Relaxed surfaces of ZnGaTlS4 (I-4)

Miller indices refer to the conventional cell with roughly a = 5.3 Å, c = 10.8 Å. A slab's termination, or an adsorbate's site, needn't be the most stable one. Unless it was free, the lattice is the bulk crystal's, which may come from another functional.

A (001) slab (6 Ga, 24 S, 6 Tl and 6 Zn atoms), relaxed in r2SCAN+rVV10 with the first 16 atoms held:
42
Lattice="7.4882 0 0 0 7.4882 0 0 0 31.1644" pbc="T T F"
Tl 5.616 1.872 12.788
Tl 1.872 5.616 12.788
S 1.907 0.215 14.236
S 1.837 3.529 14.236
S 5.651 3.959 14.236
S 5.582 7.274 14.236
Zn 0 0 15.582
Ga 3.744 0 15.582
Ga 0 3.744 15.582
Zn 3.744 3.744 15.582
S 3.959 1.837 16.928
S 7.274 1.907 16.928
S 0.215 5.582 16.928
S 3.529 5.651 16.928
Tl 1.872 1.872 18.376
Tl 5.616 5.616 18.376
Tl 5.616 5.616 6.666
S 5.673 0.099 8.648
S 5.56 3.645 8.648
S 1.885 4.563 8.825
S 1.859 6.669 8.825
Zn 7.356 3.782 10.06
Ga 3.861 3.91 10.061
Ga 7.371 7.322 10.061
Zn 3.877 7.45 10.06
S 0.241 1.78 11.269
S 3.504 1.964 11.269
S 4.054 5.638 11.533
S 7.178 5.594 11.533
S 5.594 0.31 19.632
S 5.638 3.434 19.632
S 1.964 3.985 19.895
S 1.78 7.247 19.895
Zn 3.783 0.132 21.104
Ga 7.322 0.117 21.103
Ga 3.91 3.627 21.103
Zn 7.45 3.612 21.104
S 4.563 5.603 22.34
S 6.669 5.629 22.34
S 0.099 1.815 22.516
S 3.645 1.929 22.516
Tl 5.616 1.872 24.498

A (103) slab (8 Ga, 32 S, 8 Tl and 8 Zn atoms), relaxed in r2SCAN+rVV10 with the first 18 atoms held:
56
Lattice="10.0657 0 0 2.7853 10.217 0 0 0 26.5874" pbc="T T F"
S 3.326 0.597 11.246
S 4.718 5.706 11.246
S 8.189 4.81 12.266
S 9.581 9.919 12.266
Ga 8.99 0.293 12.532
Ga 10.383 5.402 12.532
S 1.588 3.551 12.972
S 2.981 8.66 12.972
Tl 3.957 4.409 13.294
Tl 5.35 9.518 13.294
S 5.512 2.431 13.643
S 6.904 7.539 13.643
Zn 7.597 3.417 14.055
Zn 8.99 8.525 14.055
S 9.213 1.736 14.293
S 10.606 6.845 14.293
S 2.618 0.841 15.313
S 4.011 5.949 15.313
Tl 0.97 1.471 7.473
S 3.632 0.113 7.578
S 8.527 4.662 7.969
S 4.765 6.317 8.006
S 10.294 9.967 8.11
Zn 5.603 0.908 8.331
Zn 7.043 6.152 8.615
S 3.989 8.062 8.939
S 2.166 3.625 9.085
Ga 4.2 4.383 9.47
Ga 5.982 9.303 9.49
S 5.696 2.696 9.751
Tl 9.77 8.559 10.023
Tl 8.207 3.387 10.057
S 7.343 7.671 10.247
S 9.721 1.339 10.612
S 11.07 6.436 10.603
Zn 1.772 2.351 10.946
Zn 3.087 7.322 11.054
Ga 6.2 6.494 15.531
Ga 4.793 1.49 15.593
S 7.515 4.713 16.085
S 8.777 9.764 16.082
S 2.762 8.982 16.324
Tl 8.262 0.669 16.4
Tl 9.857 5.643 16.412
S 1.565 3.789 16.904
Zn 3.792 4.45 17.05
Zn 4.821 9.728 17.107
S 5.14 2.709 17.445
S 5.875 7.628 17.632
Ga 2.364 7.504 17.862
Ga 0.781 2.177 18.216
S 8.656 2.108 18.407
S 10.45 6.966 18.54
S 4.331 6.558 18.598
S 2.04 0.632 19.111
Tl 5.037 0.413 19.166

A (001) slab (8 Ga, 32 S, 8 Tl and 8 Zn atoms), relaxed in r2SCAN+rVV10 with the first 18 atoms held:
56
Lattice="7.4882 0 0 0 7.4882 0 0 0 36.7525" pbc="T T F"
Zn 0 0 15.582
Ga 3.744 0 15.582
Ga 0 3.744 15.582
Zn 3.744 3.744 15.582
S 3.959 1.837 16.928
S 7.274 1.907 16.928
S 0.215 5.582 16.928
S 3.529 5.651 16.928
Tl 1.872 1.872 18.376
Tl 5.616 5.616 18.376
S 5.651 0.215 19.824
S 5.582 3.529 19.824
S 1.907 3.959 19.824
S 1.837 7.274 19.824
Ga 0 0 21.17
Zn 3.744 0 21.17
Zn 0 3.744 21.17
Ga 3.744 3.744 21.17
Tl 5.616 5.616 6.656
S 5.674 0.096 8.641
S 5.559 3.648 8.641
S 1.883 4.563 8.8
S 1.861 6.67 8.8
Zn 7.361 3.796 10.045
Ga 3.852 3.917 10.045
Ga 7.381 7.315 10.045
Zn 3.871 7.436 10.045
S 0.256 1.782 11.238
S 3.488 1.962 11.238
S 4.041 5.635 11.527
S 7.192 5.597 11.527
Tl 5.616 1.872 12.706
Tl 1.872 5.616 12.827
S 1.906 0.226 14.246
S 1.838 3.518 14.246
S 5.65 3.928 14.229
S 5.583 7.304 14.229
S 0.184 1.839 22.524
S 3.56 1.906 22.524
S 3.971 5.582 22.506
S 7.262 5.65 22.506
Tl 1.872 5.616 23.926
Tl 5.616 1.872 24.047
S 1.853 0.296 25.225
S 1.891 3.448 25.225
S 5.706 4 25.514
S 5.527 7.232 25.514
Zn 0.052 0.127 26.708
Ga 3.571 0.108 26.708
Ga 0.173 3.636 26.708
Zn 3.692 3.617 26.708
S 0.819 5.605 27.953
S 2.926 5.627 27.953
S 3.84 1.814 28.112
S 7.392 1.93 28.112
Tl 1.872 1.872 30.097
